Relaxed surfaces of W3S7Cs (C2)

Miller indices refer to the conventional cell with roughly a = 15.8 Å, b = 5.5 Å, c = 12.6 Å, beta = 85.9°. A slab's termination, or an adsorbate's site, needn't be the most stable one. Unless it was free, the lattice is the bulk crystal's, which may come from another functional.

A (001) slab (2 Cs, 14 S and 6 W atoms), relaxed in r2SCAN+rVV10 with the first 8 atoms held:
22
Lattice="5.5088 0 0 -2.7544 7.8148 0 0 0 25.4466" pbc="T T F"
S 4.555 0.73 11.343
S 1.808 2.297 11.334
S -0.954 3.87 11.33
S 1.796 5.43 11.34
S -0.956 6.984 11.351
Cs 0.17 2.522 14.455
S 2.957 0.131 14.631
S 3.25 5.317 14.551
S 4.555 0.734 8.205
S 1.802 2.297 8.205
S -0.954 3.863 8.201
S 1.8 5.428 8.199
S -0.956 6.99 8.2
W 2.724 0.729 9.774
W -0.031 2.298 9.768
W 2.721 3.868 9.769
W -0.03 5.431 9.768
W 2.727 6.986 9.773
W -1.019 6.577 15.856
S 0.491 0.038 17.145
S 0.201 5.192 17.068
Cs 2.966 2.779 17.379

A (10-1) slab (6 Cs, 42 S and 18 W atoms), relaxed in r2SCAN+rVV10 with the first 22 atoms held:
66
Lattice="5.5088 0 0 0 20.4678 0 0 0 30.0543" pbc="T T F"
S 4.555 12.25 12.837
S 3.25 2.097 13.231
W 5.475 10.057 13.173
S 4.562 7.865 13.495
S 1.798 13.509 13.759
Cs 2.924 18.943 13.917
W 2.724 11.321 14.101
S 1.8 9.132 14.427
S 4.55 14.752 14.692
S 0.202 4.163 14.857
W 4.493 2.332 15.027
W 5.483 12.566 15.027
S 0.202 0.502 15.197
S 4.55 10.381 15.363
S 1.8 16 15.628
W 2.724 13.812 15.953
Cs 2.924 6.19 16.137
S 1.798 11.623 16.295
S 4.562 17.268 16.559
S 3.25 2.568 16.824
W 5.475 15.075 16.881
S 4.555 12.882 17.217
S 1.798 2.135 7.445
S 1.768 5.752 8.146
W 2.617 3.645 8.698
S 0.321 16.977 8.93
S 4.521 7.092 9.101
S 4.673 2.836 9.157
W 5.448 4.963 9.568
Cs 5.403 13.679 9.592
S 1.797 8.37 10.039
W 2.716 6.169 10.392
S 2.94 18.788 10.491
W 1.598 17.06 10.675
S 1.749 3.885 10.798
S 2.69 15.147 10.894
S 4.554 9.685 10.971
W 5.457 7.481 11.303
Cs 0.272 0.353 11.462
S 4.54 5.276 11.71
S 1.804 10.968 11.9
W 2.714 8.767 12.23
S 0.326 17.327 12.46
S 1.791 6.566 12.574
S 1.791 18.566 17.48
S 0.326 7.805 17.594
W 2.714 16.366 17.824
S 1.804 14.164 18.155
S 4.54 19.857 18.344
Cs 0.272 4.312 18.592
W 5.457 17.652 18.751
S 4.554 15.448 19.083
S 2.69 9.986 19.16
S 1.749 0.78 19.257
W 1.598 8.073 19.379
S 2.94 6.344 19.563
W 2.716 18.964 19.663
S 1.797 16.763 20.016
Cs 5.403 11.453 20.463
W 5.448 20.17 20.486
S 4.673 1.829 20.898
S 4.521 18.041 20.953
S 0.321 8.155 21.124
W 2.617 1.02 21.357
S 1.768 19.381 21.908
S 1.798 2.53 22.609
